Orthorhombic AuVOSe from first principles

AuVOSe was derived from AgVOSe (Pmm2; itself a randomly generated crystal) by replacing Ag by Au.

Structure relaxed by PBEsol in the program VASP. Also run on that structure: the hybrid HSEsol (VASP), r2SCAN (VASP) and all-electron LDA (FLEUR).

Computing times, on virtual CPUs of a shared Intel Xeon server
Method | k-points | One run
PBEsol (VASP) | 10×10×7 | not given
LDA (FLEUR) | 10×10×7 | 30 min on 8 CPUs
r2SCAN (VASP) | 10×10×7 | not given
HSEsol (VASP) | 6×6×4 | not given
One run is the wall time to compute the 4-atom cell from scratch, at fixed geometry with those k-points, plus any analysis of its bands, orbitals and charges, which differs between methods.

A machine-learned potential finds that this structure, once disturbed, distorts and gains at least 89 meV per atom. The Fermi velocity is from interpolated bands, which at times puts it 10 to 20% too low. The density of states is a broadened average over interpolated bands, and can be 20% or more from the value at the Fermi level itself. Bulk AuVOSe was computed with parallel spins. At its relaxed geometry under PBEsol, the lower of two antiparallel starts ends within 15 meV per magnetic atom, so the true order is left open.

Property | PBEsol | HSEsol | r2SCAN | LDA
Formation energy (eV/atom) | −0.676 | n/a | n/a | n/a
Spin moment per atom (μB) | 0.17 | 0.40 | 0.34 | 0.00
Volume per atom (Å³) | 16.31 | n/a | n/a | n/a
Density of states at E_F (states/eV per atom) | 0.60 | n/a | 0.45 | 0.76
Mean Fermi velocity (10⁵ m/s) | 3.1 | n/a | 3.9 | 2.7

It has no band gap in PBEsol, and the states at the Fermi level are mainly V d. The machine-learned potential PET-OMat-S has no result, as it relaxes the crystal to another structure.

data_AuVOSe
_symmetry_space_group_name_H-M 'Pmm2'
_symmetry_Int_Tables_number 25
_cell_length_a 3.232
_cell_length_b 3.648
_cell_length_c 5.533
_cell_angle_alpha 90
_cell_angle_beta 90
_cell_angle_gamma 90
loop_
_atom_site_label
_atom_site_fract_x
_atom_site_fract_y
_atom_site_fract_z
O1 0 0.5 0.119
V1 0 0 0.1004
Se1 0.5 0 0.7812
Au1 0.5 0.5 0.4694